Relaxed crystal structures

Y2ZrO5 (P21/c), relaxed in r2SCAN:
{"group": "P2_1/c", "cell": {"a": 5.877, "b": 11.126, "c": 8.173, "beta": 110.31}, "sites": [["Y", "4e", 0.128, 0.2492, 0.1574], ["Y", "4e", 0.2333, 0.5634, 0.1823], ["Zr", "4e", 0.2213, 0.5648, 0.681], ["O", "4e", 0.0448, 0.7468, 0.6358], ["O", "4e", 0.0933, 0.5714, 0.8889], ["O", "4e", 0.1067, 0.5693, 0.4108], ["O", "4e", 0.3847, 0.1012, 0.2284], ["O", "4e", 0.4321, 0.1195, 0.7306]]}
